Relaxed surfaces of NiV2O6 (P-1)

Miller indices refer to the conventional cell with roughly a = 4.8 Å, b = 7.1 Å, c = 8.8 Å, alpha = 102.2°, beta = 90.2°, gamma = 94.1°. A slab's termination, or an adsorbate's site, needn't be the most stable one. Unless it was free, the lattice is the bulk crystal's, which may come from another functional.

A (010) slab with O added as an adsorbate (Ni12O73V24, net moment 22 μB), relaxed in r2SCAN+U with the first 30 atoms held:
109
Lattice="-9.5863 0 0 4.7638 -8.7925 0 0 0 28.8328" pbc="T T F"
O -6.074 -5.869 6.052
O -1.278 -5.87 6.052
O -3.875 -7.463 6.329
O 0.919 -7.467 6.331
O -3.884 -4.251 6.287
O 0.913 -4.254 6.286
V -4.638 -5.851 6.712
V 0.158 -5.854 6.712
O -7.599 -1.479 7.014
O -2.799 -1.481 7.023
V -3.277 -8.603 7.524
V 1.518 -8.605 7.527
V -3.289 -3.14 7.514
V 1.503 -3.138 7.511
O -6.92 -3.909 8.349
O -2.128 -3.918 8.348
O -2.082 -7.866 8.352
O 2.71 -7.863 8.355
O -4.778 -5.812 8.43
O 0.017 -5.814 8.429
O -4.562 -2.875 8.61
O 0.227 -2.875 8.605
O -9.287 -0.045 8.644
O -4.494 -0.047 8.647
Ni -5.448 -7.311 9.609
Ni -0.656 -7.311 9.608
Ni -5.437 -4.353 9.662
Ni -0.643 -4.354 9.662
Ni -5.247 -1.442 9.783
Ni -0.456 -1.441 9.778
O -6.358 -5.846 10.654
O -1.563 -5.845 10.655
O -3.893 -6.976 10.827
O 0.9 -6.977 10.827
O -6.223 -2.856 10.769
O -1.429 -2.856 10.767
O -1.215 -8.781 10.937
O 3.575 -8.781 10.934
O -8.508 -1.679 10.902
O -3.713 -1.679 10.906
O -3.742 -4.336 11.159
O 1.047 -4.338 11.151
V -2.953 -5.945 11.632
V 1.839 -5.945 11.632
V -7.656 -2.799 11.699
V -2.858 -2.797 11.702
V -1.382 -8.743 12.614
V 3.41 -8.747 12.612
O -2.258 -7.251 12.969
O 2.53 -7.256 12.969
O -6.632 -4.343 12.96
O -1.83 -4.337 12.973
O -7.011 -1.435 13.02
O -2.211 -1.442 13.022
O 0.543 -2.853 13.317
O -4.26 -2.848 13.32
O -4.669 -8.734 13.359
O 0.125 -8.743 13.368
O -4.243 -5.817 13.366
O 0.55 -5.823 13.364
V -5.128 -4.332 13.721
V -0.324 -4.333 13.725
V -8.399 -1.482 14.632
V -3.614 -1.5 14.643
V -3.548 -7.119 14.703
V 1.24 -7.14 14.697
O -2.76 -8.732 15.179
O 2.032 -8.745 15.18
O -5.314 -4.294 15.395
O -0.483 -4.299 15.406
O -7.554 -2.594 15.443
O -2.759 -2.62 15.44
O -2.614 -6.083 15.511
O 2.168 -6.107 15.514
O -0.255 -1.425 15.549
O -5.041 -1.443 15.577
O -4.945 -7.213 15.666
O -0.16 -7.241 15.661
Ni 3.731 -8.718 16.646
Ni -6.031 -2.858 16.581
Ni -1.211 -2.838 16.551
Ni -1.064 -8.723 16.665
Ni -1.05 -5.777 16.718
Ni -5.869 -5.746 16.731
O -6.805 -4.221 17.743
O -1.915 -4.236 17.725
O -6.683 -1.395 17.72
O -1.9 -1.4 17.715
O -1.735 -7.261 17.908
O 3.103 -7.272 17.891
O 0.436 -5.35 17.944
O -4.403 -5.157 17.924
O -9.117 -0.33 17.939
O -4.334 -0.344 17.989
V -3.219 -4.453 18.793
V -7.979 -1.129 18.787
V -3.17 -1.131 18.813
V 1.519 -4.539 18.854
O 1.087 -2.772 19.217
O -3.658 -2.789 19.305
V 3.007 -7.259 19.611
V -1.897 -7.22 19.622
O 2.282 -5.652 20.007
O -2.688 -5.615 19.995
O -7.374 -0.036 20.045
O -2.564 -0.037 20.047
O -5.133 -7.278 20.252
O -0.464 -7.146 20.303
O 0.049 -4.536 20.447

A (010) slab with O added as an adsorbate (Ni12O73V24, net moment 24 μB), relaxed in r2SCAN+U with the first 30 atoms held:
109
Lattice="-9.5863 0 0 4.7638 -8.7925 0 0 0 28.8328" pbc="T T F"
O -6.074 -5.869 6.052
O -1.278 -5.87 6.052
O -3.875 -7.463 6.329
O 0.919 -7.467 6.331
O -3.884 -4.251 6.287
O 0.913 -4.254 6.286
V -4.638 -5.851 6.712
V 0.158 -5.854 6.712
O -7.599 -1.479 7.014
O -2.799 -1.481 7.023
V -3.277 -8.603 7.524
V 1.518 -8.605 7.527
V -3.289 -3.14 7.514
V 1.503 -3.138 7.511
O -6.92 -3.909 8.349
O -2.128 -3.918 8.348
O -2.082 -7.866 8.352
O 2.71 -7.863 8.355
O -4.778 -5.812 8.43
O 0.017 -5.814 8.429
O -4.562 -2.875 8.61
O 0.227 -2.875 8.605
O -9.287 -0.045 8.644
O -4.494 -0.047 8.647
Ni -5.448 -7.311 9.609
Ni -0.656 -7.311 9.608
Ni -5.437 -4.353 9.662
Ni -0.643 -4.354 9.662
Ni -5.247 -1.442 9.783
Ni -0.456 -1.441 9.778
O -6.357 -5.846 10.653
O -1.565 -5.845 10.655
O -3.895 -6.975 10.83
O 0.9 -6.978 10.825
O -6.223 -2.856 10.769
O -1.43 -2.856 10.767
O -1.216 -8.781 10.938
O 3.574 -8.782 10.931
O -8.508 -1.682 10.902
O -3.712 -1.678 10.904
O -3.747 -4.335 11.159
O 1.048 -4.34 11.153
V -2.954 -5.944 11.634
V 1.84 -5.948 11.631
V -7.656 -2.8 11.699
V -2.859 -2.796 11.701
V -1.382 -8.743 12.615
V 3.41 -8.744 12.609
O -2.259 -7.253 12.97
O 2.535 -7.253 12.967
O -6.629 -4.343 12.965
O -1.84 -4.338 12.967
O -7.009 -1.437 13.018
O -2.216 -1.436 13.02
O 0.536 -2.854 13.315
O -4.265 -2.84 13.315
O -4.668 -8.739 13.358
O 0.126 -8.731 13.368
O -4.237 -5.819 13.371
O 0.542 -5.829 13.365
V -5.121 -4.329 13.715
V -0.332 -4.337 13.721
V -8.408 -1.486 14.629
V -3.619 -1.479 14.636
V -3.55 -7.13 14.706
V 1.234 -7.128 14.705
O -2.768 -8.74 15.176
O 2.034 -8.734 15.181
O -5.287 -4.289 15.392
O -0.501 -4.312 15.396
O -7.558 -2.603 15.433
O -2.772 -2.601 15.434
O -2.612 -6.112 15.531
O 2.178 -6.093 15.5
O -5.048 -1.404 15.569
O -0.259 -1.43 15.551
O -4.95 -7.23 15.67
O -0.145 -7.232 15.699
Ni -1.222 -2.852 16.535
Ni -6.011 -2.829 16.538
Ni -1.056 -8.699 16.724
Ni 3.711 -8.723 16.651
Ni -5.854 -5.761 16.712
Ni -1.058 -5.787 16.762
O -6.761 -4.222 17.672
O -1.973 -4.239 17.683
O -6.699 -1.402 17.723
O -1.895 -1.422 17.713
O 3.057 -7.261 17.896
O -1.718 -7.258 17.991
O -4.422 -5.209 17.959
O 0.393 -5.198 17.974
O -9.143 -0.361 17.957
O -4.322 -0.384 17.995
V -3.229 -4.475 18.787
V 1.586 -4.457 18.799
V -3.155 -1.159 18.823
V -7.987 -1.137 18.794
O -3.658 -2.816 19.316
O 1.118 -2.788 19.299
V 2.929 -7.219 19.613
V -1.844 -7.225 19.758
O -0.078 -7.235 19.95
O -2.64 -5.63 19.981
O 2.203 -5.579 19.995
O -2.534 -0.058 20.043
O -7.405 -0.011 20.029
O -5.214 -7.193 20.254
O -0.759 -7.18 21.204

A (010) slab with O added as an adsorbate (Ni12O73V24, net moment 26 μB), relaxed in r2SCAN+U with the first 30 atoms held:
109
Lattice="-9.5863 0 0 4.7638 -8.7925 0 0 0 28.8328" pbc="T T F"
O -6.074 -5.869 6.052
O -1.278 -5.87 6.052
O -3.875 -7.463 6.329
O 0.919 -7.467 6.331
O -3.884 -4.251 6.287
O 0.913 -4.254 6.286
V -4.638 -5.851 6.712
V 0.158 -5.854 6.712
O -7.599 -1.479 7.014
O -2.799 -1.481 7.023
V -3.277 -8.603 7.524
V 1.518 -8.605 7.527
V -3.289 -3.14 7.514
V 1.503 -3.138 7.511
O -6.92 -3.909 8.349
O -2.128 -3.918 8.348
O -2.082 -7.866 8.352
O 2.71 -7.863 8.355
O -4.778 -5.812 8.43
O 0.017 -5.814 8.429
O -4.562 -2.875 8.61
O 0.227 -2.875 8.605
O -9.287 -0.045 8.644
O -4.494 -0.047 8.647
Ni -5.448 -7.311 9.609
Ni -0.656 -7.311 9.608
Ni -5.437 -4.353 9.662
Ni -0.643 -4.354 9.662
Ni -5.247 -1.442 9.783
Ni -0.456 -1.441 9.778
O -6.358 -5.846 10.654
O -1.564 -5.845 10.654
O -3.894 -6.976 10.827
O 0.899 -6.978 10.827
O -6.222 -2.856 10.769
O -1.43 -2.856 10.766
O -1.218 -8.781 10.936
O 3.574 -8.782 10.935
O -8.508 -1.68 10.901
O -3.714 -1.679 10.908
O -3.743 -4.336 11.155
O 1.047 -4.338 11.152
V -2.954 -5.945 11.631
V 1.838 -5.946 11.631
V -7.656 -2.799 11.698
V -2.859 -2.798 11.701
V -1.384 -8.744 12.613
V 3.409 -8.746 12.613
O -2.26 -7.251 12.967
O 2.53 -7.255 12.969
O -6.633 -4.341 12.964
O -1.835 -4.337 12.97
O -7.011 -1.436 13.018
O -2.214 -1.441 13.022
O -4.262 -2.85 13.321
O 0.538 -2.85 13.315
O -4.67 -8.734 13.362
O 0.122 -8.743 13.366
O -4.246 -5.817 13.365
O 0.547 -5.823 13.364
V -5.13 -4.331 13.725
V -0.327 -4.332 13.722
V -8.4 -1.485 14.632
V -3.615 -1.497 14.64
V -3.554 -7.122 14.7
V 1.239 -7.135 14.698
O -2.762 -8.733 15.178
O 2.031 -8.742 15.179
O -5.311 -4.297 15.401
O -0.487 -4.297 15.402
O -7.553 -2.6 15.437
O -2.758 -2.612 15.439
O -2.616 -6.089 15.507
O 2.165 -6.101 15.515
O -5.043 -1.443 15.574
O -0.252 -1.427 15.554
O -4.949 -7.211 15.666
O -0.159 -7.24 15.665
Ni 3.727 -8.717 16.645
Ni -6.03 -2.859 16.58
Ni -1.213 -2.84 16.553
Ni -1.067 -8.726 16.662
Ni -1.055 -5.774 16.714
Ni -5.875 -5.747 16.736
O -6.81 -4.223 17.744
O -1.937 -4.239 17.709
O -6.694 -1.399 17.711
O -1.9 -1.398 17.718
O -1.738 -7.261 17.901
O 3.09 -7.274 17.89
O 0.417 -5.32 17.948
O -4.414 -5.169 17.945
O -9.114 -0.314 17.939
O -4.342 -0.358 17.988
V -3.22 -4.46 18.796
V -7.984 -1.125 18.783
V -3.173 -1.135 18.813
V 1.499 -4.508 18.851
O 1.06 -2.762 19.204
O -3.655 -2.795 19.311
V 3.001 -7.258 19.609
V -1.883 -7.221 19.614
O -2.665 -5.618 19.994
O 2.31 -5.631 20.006
O -7.359 -0.033 20.037
O -2.576 -0.032 20.047
O -5.137 -7.291 20.244
O -0.435 -7.146 20.275
O 0.293 -4.838 20.625

A (010) slab with O added as an adsorbate (Ni12O73V24, net moment 22 μB), relaxed in r2SCAN+U with the first 30 atoms held:
109
Lattice="-9.5863 0 0 4.7638 -8.7925 0 0 0 28.8328" pbc="T T F"
O -6.074 -5.869 6.052
O -1.278 -5.87 6.052
O -3.875 -7.463 6.329
O 0.919 -7.467 6.331
O -3.884 -4.251 6.287
O 0.913 -4.254 6.286
V -4.638 -5.851 6.712
V 0.158 -5.854 6.712
O -7.599 -1.479 7.014
O -2.799 -1.481 7.023
V -3.277 -8.603 7.524
V 1.518 -8.605 7.527
V -3.289 -3.14 7.514
V 1.503 -3.138 7.511
O -6.92 -3.909 8.349
O -2.128 -3.918 8.348
O -2.082 -7.866 8.352
O 2.71 -7.863 8.355
O -4.778 -5.812 8.43
O 0.017 -5.814 8.429
O -4.562 -2.875 8.61
O 0.227 -2.875 8.605
O -9.287 -0.045 8.644
O -4.494 -0.047 8.647
Ni -5.448 -7.311 9.609
Ni -0.656 -7.311 9.608
Ni -5.437 -4.353 9.662
Ni -0.643 -4.354 9.662
Ni -5.247 -1.442 9.783
Ni -0.456 -1.441 9.778
O -6.358 -5.846 10.655
O -1.564 -5.845 10.654
O -3.894 -6.976 10.826
O 0.899 -6.977 10.827
O -6.222 -2.857 10.769
O -1.429 -2.856 10.767
O -1.217 -8.781 10.936
O 3.574 -8.782 10.934
O -8.507 -1.68 10.9
O -3.714 -1.68 10.908
O -3.742 -4.336 11.155
O 1.048 -4.338 11.151
V -2.954 -5.946 11.631
V 1.838 -5.946 11.632
V -7.656 -2.799 11.697
V -2.859 -2.798 11.701
V -1.384 -8.743 12.613
V 3.408 -8.746 12.612
O -2.26 -7.25 12.966
O 2.53 -7.255 12.97
O -6.633 -4.34 12.965
O -1.833 -4.336 12.972
O -7.011 -1.436 13.017
O -2.214 -1.44 13.021
O -4.261 -2.851 13.322
O 0.538 -2.85 13.315
O -4.67 -8.733 13.361
O 0.122 -8.742 13.367
O -4.247 -5.816 13.363
O 0.548 -5.822 13.364
V -5.131 -4.331 13.726
V -0.326 -4.331 13.724
V -8.4 -1.484 14.631
V -3.615 -1.497 14.64
V -3.555 -7.121 14.699
V 1.239 -7.134 14.699
O -2.763 -8.732 15.176
O 2.03 -8.741 15.18
O -5.31 -4.297 15.402
O -0.484 -4.297 15.404
O -7.552 -2.599 15.436
O -2.757 -2.611 15.438
O -2.617 -6.088 15.505
O 2.166 -6.101 15.517
O -5.043 -1.444 15.573
O -0.254 -1.427 15.551
O -4.951 -7.209 15.666
O -0.159 -7.239 15.665
Ni 3.723 -8.716 16.641
Ni -6.032 -2.86 16.58
Ni -1.212 -2.838 16.553
Ni -1.067 -8.726 16.661
Ni -1.058 -5.774 16.711
Ni -5.874 -5.746 16.738
O -6.816 -4.224 17.741
O -1.943 -4.239 17.702
O -6.694 -1.399 17.71
O -1.898 -1.399 17.719
O -1.739 -7.264 17.896
O 3.087 -7.273 17.893
O -9.116 -0.306 17.925
O 0.407 -5.321 17.963
O -4.419 -5.167 17.952
O -4.339 -0.361 17.988
V -3.219 -4.46 18.798
V -7.99 -1.121 18.773
V -3.171 -1.136 18.815
V 1.492 -4.499 18.851
O 1.045 -2.757 19.191
O -3.65 -2.795 19.315
V 3.003 -7.261 19.612
V -1.883 -7.226 19.61
O -2.656 -5.619 19.992
O 2.325 -5.62 20.003
O -7.372 -0.035 20.033
O -2.573 -0.031 20.049
O -5.133 -7.294 20.242
O -0.435 -7.173 20.266
O 0.393 -4.862 20.667

A (010) slab with O2H added as an adsorbate (HNi12O74V24, net moment 23 μB), relaxed in r2SCAN+U with the first 30 atoms held:
111
Lattice="-9.5863 0 0 4.7638 -8.7925 0 0 0 28.8328" pbc="T T F"
O -6.074 -5.869 6.052
O -1.278 -5.87 6.052
O -3.875 -7.463 6.329
O 0.919 -7.467 6.331
O -3.884 -4.251 6.287
O 0.913 -4.254 6.286
V -4.638 -5.851 6.712
V 0.158 -5.854 6.712
O -7.599 -1.479 7.014
O -2.799 -1.481 7.023
V -3.277 -8.603 7.524
V 1.518 -8.605 7.527
V -3.289 -3.14 7.514
V 1.503 -3.138 7.511
O -6.92 -3.909 8.349
O -2.128 -3.918 8.348
O -2.082 -7.866 8.352
O 2.71 -7.863 8.355
O -4.778 -5.812 8.43
O 0.017 -5.814 8.429
O -4.562 -2.875 8.61
O 0.227 -2.875 8.605
O -9.287 -0.045 8.644
O -4.494 -0.047 8.647
Ni -5.448 -7.311 9.609
Ni -0.656 -7.311 9.608
Ni -5.437 -4.353 9.662
Ni -0.643 -4.354 9.662
Ni -5.247 -1.442 9.783
Ni -0.456 -1.441 9.778
O -6.358 -5.844 10.655
O -1.564 -5.846 10.653
O -3.894 -6.977 10.826
O 0.898 -6.977 10.828
O -6.223 -2.856 10.77
O -1.43 -2.856 10.765
O -1.221 -8.782 10.934
O 3.576 -8.781 10.936
O -8.509 -1.68 10.904
O -3.713 -1.678 10.905
O -3.745 -4.337 11.151
O 1.049 -4.336 11.155
V -2.954 -5.945 11.63
V 1.839 -5.945 11.632
V -7.654 -2.798 11.701
V -2.861 -2.799 11.698
V -1.386 -8.746 12.612
V 3.409 -8.744 12.614
O -2.263 -7.253 12.968
O 2.532 -7.25 12.968
O -6.629 -4.337 12.974
O -1.839 -4.34 12.961
O -7.01 -1.44 13.022
O -2.216 -1.438 13.018
O -4.257 -2.853 13.315
O 0.534 -2.85 13.322
O -4.671 -8.739 13.367
O 0.121 -8.736 13.359
O -4.248 -5.822 13.364
O 0.55 -5.815 13.366
V -5.122 -4.332 13.727
V -0.336 -4.331 13.724
V -8.406 -1.497 14.641
V -3.613 -1.485 14.63
V -3.555 -7.134 14.697
V 1.243 -7.121 14.702
O -2.763 -8.741 15.18
O 2.028 -8.733 15.175
O -5.282 -4.3 15.408
O -0.519 -4.294 15.399
O -7.552 -2.611 15.446
O -2.766 -2.599 15.437
O -2.626 -6.099 15.51
O 2.18 -6.091 15.515
O -5.053 -1.43 15.548
O -0.252 -1.442 15.567
O -4.95 -7.235 15.669
O -0.158 -7.207 15.662
Ni -1.074 -8.715 16.638
Ni -1.242 -2.857 16.574
Ni -6.006 -2.843 16.56
Ni 3.735 -8.723 16.66
Ni -5.845 -5.775 16.727
Ni -1.081 -5.746 16.73
O -6.734 -4.242 17.722
O -2.03 -4.229 17.733
O -6.681 -1.401 17.73
O -1.884 -1.391 17.705
O -1.706 -7.266 17.885
O 3.067 -7.271 17.913
O 0.367 -5.146 17.947
O -4.32 -0.294 17.905
O -4.392 -5.308 17.986
O -9.122 -0.366 17.98
V 1.569 -4.46 18.808
V -7.958 -1.134 18.82
V -3.194 -1.109 18.754
V -3.284 -4.5 18.86
O -3.714 -2.738 19.179
O 1.152 -2.794 19.336
V -1.812 -7.235 19.604
V 2.876 -7.24 19.624
O -2.534 -5.634 20.002
O 2.086 -5.637 20.009
O -7.378 -0.019 20.049
O -2.621 -0.043 20.048
O -0.371 -7.254 20.261
O -5.297 -7.21 20.342
O -4.9 -4.434 20.54
O -4.511 -4.68 21.778
H -5.332 -4.59 22.3

A (010) slab with O2H added as an adsorbate (HNi12O74V24, net moment 25 μB), relaxed in r2SCAN+U with the first 30 atoms held:
111
Lattice="-9.5863 0 0 4.7638 -8.7925 0 0 0 28.8328" pbc="T T F"
O -6.074 -5.869 6.052
O -1.278 -5.87 6.052
O -3.875 -7.463 6.329
O 0.919 -7.467 6.331
O -3.884 -4.251 6.287
O 0.913 -4.254 6.286
V -4.638 -5.851 6.712
V 0.158 -5.854 6.712
O -7.599 -1.479 7.014
O -2.799 -1.481 7.023
V -3.277 -8.603 7.524
V 1.518 -8.605 7.527
V -3.289 -3.14 7.514
V 1.503 -3.138 7.511
O -6.92 -3.909 8.349
O -2.128 -3.918 8.348
O -2.082 -7.866 8.352
O 2.71 -7.863 8.355
O -4.778 -5.812 8.43
O 0.017 -5.814 8.429
O -4.562 -2.875 8.61
O 0.227 -2.875 8.605
O -9.287 -0.045 8.644
O -4.494 -0.047 8.647
Ni -5.448 -7.311 9.609
Ni -0.656 -7.311 9.608
Ni -5.437 -4.353 9.662
Ni -0.643 -4.354 9.662
Ni -5.247 -1.442 9.783
Ni -0.456 -1.441 9.778
O -6.357 -5.845 10.654
O -1.563 -5.846 10.655
O -3.893 -6.979 10.825
O 0.898 -6.977 10.827
O -6.223 -2.856 10.769
O -1.429 -2.857 10.766
O -1.222 -8.783 10.933
O 3.577 -8.782 10.938
O -8.51 -1.682 10.906
O -3.713 -1.679 10.904
O -3.744 -4.339 11.153
O 1.05 -4.336 11.152
V -2.954 -5.947 11.63
V 1.838 -5.945 11.631
V -7.655 -2.8 11.701
V -2.86 -2.8 11.698
V -1.387 -8.747 12.611
V 3.408 -8.745 12.615
O -2.264 -7.254 12.969
O 2.53 -7.251 12.965
O -6.629 -4.338 12.97
O -1.837 -4.339 12.97
O -7.01 -1.44 13.021
O -2.216 -1.441 13.02
O -4.255 -2.853 13.315
O 0.534 -2.855 13.326
O -4.673 -8.743 13.369
O 0.121 -8.735 13.358
O -4.247 -5.825 13.362
O 0.547 -5.812 13.365
V -5.121 -4.334 13.721
V -0.338 -4.332 13.737
V -8.407 -1.5 14.642
V -3.607 -1.492 14.632
V -3.551 -7.13 14.697
V 1.235 -7.126 14.696
O -2.762 -8.739 15.181
O 2.027 -8.736 15.169
O -5.281 -4.303 15.401
O -0.519 -4.296 15.416
O -7.543 -2.606 15.443
O -2.765 -2.607 15.444
O -2.628 -6.091 15.512
O 2.174 -6.097 15.506
O -5.048 -1.431 15.548
O -0.25 -1.453 15.572
O -4.947 -7.236 15.666
O -0.167 -7.203 15.653
Ni -1.088 -8.712 16.619
Ni -1.248 -2.866 16.594
Ni -5.997 -2.846 16.558
Ni 3.747 -8.728 16.661
Ni -5.856 -5.778 16.712
Ni -1.083 -5.746 16.743
O -6.753 -4.248 17.69
O -6.668 -1.405 17.728
O -1.894 -1.384 17.697
O -2.027 -4.238 17.789
O -1.737 -7.266 17.875
O 3.078 -7.277 17.902
O -4.313 -0.227 17.874
O -4.416 -5.285 17.98
O 0.368 -5.184 17.976
O -9.11 -0.384 17.987
V -3.218 -1.08 18.724
V 1.581 -4.478 18.808
V -7.945 -1.155 18.821
V -3.333 -4.475 18.87
O -3.796 -2.711 19.066
O 1.157 -2.809 19.326
V -1.822 -7.254 19.591
V 2.919 -7.251 19.616
O -2.626 -5.684 20.042
O 2.162 -5.635 19.993
O -2.622 -0.038 20.028
O -7.347 -0.04 20.052
O -0.377 -7.226 20.232
O -5.233 -7.258 20.296
O -4.664 -4.275 20.722
H -3.597 -5.597 21.345
O -4.346 -5.038 21.739

A (010) slab with O added as an adsorbate (Ni12O73V24, net moment 26 μB), relaxed in r2SCAN+U with the first 30 atoms held:
109
Lattice="-9.5863 0 0 4.7638 -8.7925 0 0 0 28.8328" pbc="T T F"
O -6.074 -5.869 6.052
O -1.278 -5.87 6.052
O -3.875 -7.463 6.329
O 0.919 -7.467 6.331
O -3.884 -4.251 6.287
O 0.913 -4.254 6.286
V -4.638 -5.851 6.712
V 0.158 -5.854 6.712
O -7.599 -1.479 7.014
O -2.799 -1.481 7.023
V -3.277 -8.603 7.524
V 1.518 -8.605 7.527
V -3.289 -3.14 7.514
V 1.503 -3.138 7.511
O -6.92 -3.909 8.349
O -2.128 -3.918 8.348
O -2.082 -7.866 8.352
O 2.71 -7.863 8.355
O -4.778 -5.812 8.43
O 0.017 -5.814 8.429
O -4.562 -2.875 8.61
O 0.227 -2.875 8.605
O -9.287 -0.045 8.644
O -4.494 -0.047 8.647
Ni -5.448 -7.311 9.609
Ni -0.656 -7.311 9.608
Ni -5.437 -4.353 9.662
Ni -0.643 -4.354 9.662
Ni -5.247 -1.442 9.783
Ni -0.456 -1.441 9.778
O -6.358 -5.845 10.654
O -1.564 -5.846 10.655
O -3.893 -6.978 10.825
O 0.898 -6.975 10.827
O -6.223 -2.855 10.769
O -1.429 -2.856 10.767
O -1.219 -8.783 10.935
O 3.576 -8.782 10.935
O -8.508 -1.678 10.903
O -3.712 -1.679 10.904
O -3.746 -4.338 11.155
O 1.048 -4.335 11.152
V -2.954 -5.948 11.632
V 1.838 -5.943 11.631
V -7.655 -2.796 11.7
V -2.86 -2.8 11.699
V -1.385 -8.747 12.613
V 3.411 -8.745 12.612
O -2.262 -7.257 12.967
O 2.531 -7.255 12.967
O -6.632 -4.339 12.965
O -1.841 -4.337 12.969
O -7.01 -1.439 13.022
O -2.215 -1.436 13.02
O -4.26 -2.846 13.313
O 0.533 -2.846 13.317
O -4.666 -8.74 13.364
O 0.124 -8.737 13.363
O -4.249 -5.825 13.361
O 0.545 -5.817 13.364
V -5.123 -4.332 13.714
V -0.334 -4.329 13.725
V -8.418 -1.49 14.64
V -3.616 -1.487 14.634
V -3.561 -7.138 14.697
V 1.237 -7.13 14.694
O -2.763 -8.743 15.183
O 2.026 -8.739 15.182
O -5.288 -4.294 15.391
O -0.502 -4.285 15.4
O -7.564 -2.601 15.447
O -2.765 -2.602 15.434
O -2.625 -6.105 15.507
O 2.172 -6.098 15.502
O -5.051 -1.429 15.564
O -0.267 -1.429 15.565
O -4.954 -7.25 15.664
O -0.162 -7.226 15.661
Ni -1.09 -8.718 16.643
Ni -6.013 -2.844 16.554
Ni -1.24 -2.827 16.579
Ni 3.687 -8.742 16.678
Ni -5.842 -5.77 16.702
Ni -1.058 -5.767 16.714
O -6.755 -4.246 17.687
O -1.966 -4.249 17.675
O -6.689 -1.404 17.736
O -1.973 -1.423 17.767
O -1.742 -7.271 17.902
O 3.086 -7.251 17.883
O -4.389 -5.272 17.945
O -4.323 -0.271 17.934
O 0.383 -5.233 17.969
O -9.16 -0.41 17.966
V -3.226 -4.494 18.778
V 1.574 -4.487 18.797
V -7.989 -1.162 18.809
V -3.272 -1.101 18.852
O -3.73 -2.847 19.21
O 1.126 -2.821 19.306
V -1.884 -7.24 19.614
V 2.997 -7.19 19.602
O -2.584 -5.619 19.997
O 2.169 -5.613 20.003
O -7.433 -0.027 20.037
O -2.455 -0.006 20.028
O -5.142 -7.123 20.238
O -0.432 -7.312 20.277
O -4.551 -0.806 20.58

A (010) slab with O added as an adsorbate (Ni12O73V24, net moment 22 μB), relaxed in r2SCAN+U with the first 30 atoms held:
109
Lattice="-9.5863 0 0 4.7638 -8.7925 0 0 0 28.8328" pbc="T T F"
O -6.074 -5.869 6.052
O -1.278 -5.87 6.052
O -3.875 -7.463 6.329
O 0.919 -7.467 6.331
O -3.884 -4.251 6.287
O 0.913 -4.254 6.286
V -4.638 -5.851 6.712
V 0.158 -5.854 6.712
O -7.599 -1.479 7.014
O -2.799 -1.481 7.023
V -3.277 -8.603 7.524
V 1.518 -8.605 7.527
V -3.289 -3.14 7.514
V 1.503 -3.138 7.511
O -6.92 -3.909 8.349
O -2.128 -3.918 8.348
O -2.082 -7.866 8.352
O 2.71 -7.863 8.355
O -4.778 -5.812 8.43
O 0.017 -5.814 8.429
O -4.562 -2.875 8.61
O 0.227 -2.875 8.605
O -9.287 -0.045 8.644
O -4.494 -0.047 8.647
Ni -5.448 -7.311 9.609
Ni -0.656 -7.311 9.608
Ni -5.437 -4.353 9.662
Ni -0.643 -4.354 9.662
Ni -5.247 -1.442 9.783
Ni -0.456 -1.441 9.778
O -6.357 -5.845 10.655
O -1.564 -5.845 10.654
O -3.893 -6.977 10.825
O 0.898 -6.975 10.827
O -6.223 -2.856 10.769
O -1.429 -2.856 10.767
O -1.216 -8.782 10.936
O 3.574 -8.782 10.934
O -8.507 -1.679 10.902
O -3.714 -1.68 10.905
O -3.746 -4.338 11.155
O 1.048 -4.335 11.153
V -2.953 -5.948 11.632
V 1.838 -5.943 11.631
V -7.653 -2.796 11.7
V -2.86 -2.8 11.699
V -1.383 -8.747 12.613
V 3.409 -8.745 12.611
O -2.261 -7.256 12.966
O 2.531 -7.255 12.968
O -6.632 -4.339 12.966
O -1.841 -4.335 12.968
O -7.008 -1.439 13.022
O -2.217 -1.435 13.02
O -4.261 -2.845 13.315
O 0.533 -2.845 13.318
O -4.668 -8.742 13.362
O 0.125 -8.736 13.366
O -4.248 -5.824 13.363
O 0.545 -5.818 13.363
V -5.123 -4.331 13.715
V -0.334 -4.328 13.723
V -8.418 -1.49 14.641
V -3.616 -1.485 14.635
V -3.563 -7.137 14.698
V 1.239 -7.129 14.695
O -2.765 -8.743 15.18
O 2.028 -8.738 15.184
O -5.288 -4.292 15.392
O -0.502 -4.284 15.397
O -7.562 -2.601 15.444
O -2.764 -2.601 15.435
O -2.625 -6.108 15.507
O 2.172 -6.094 15.502
O -5.049 -1.426 15.566
O -0.265 -1.427 15.57
O -4.957 -7.25 15.664
O -0.158 -7.227 15.664
Ni -1.085 -8.716 16.648
Ni -6.014 -2.841 16.554
Ni -1.238 -2.827 16.577
Ni 3.689 -8.74 16.682
Ni -5.846 -5.771 16.702
Ni -1.054 -5.765 16.712
O -1.968 -4.252 17.668
O -6.747 -4.241 17.694
O -6.699 -1.397 17.727
O -1.966 -1.423 17.77
O -1.733 -7.264 17.9
O 3.075 -7.251 17.887
O -4.387 -5.294 17.936
O 0.389 -5.215 17.963
O -9.162 -0.393 17.981
O -4.331 -0.289 17.951
V -3.23 -4.507 18.768
V 1.577 -4.476 18.799
V -7.986 -1.15 18.813
V -3.27 -1.122 18.855
O -3.743 -2.86 19.192
O 1.129 -2.809 19.308
V -1.868 -7.231 19.614
V 2.986 -7.187 19.605
O -2.591 -5.615 19.996
O 2.165 -5.609 20.004
O -7.411 -0.023 20.039
O -2.448 -0.02 20.037
O -5.153 -7.121 20.238
O -0.416 -7.271 20.271
O -4.419 -0.773 20.641
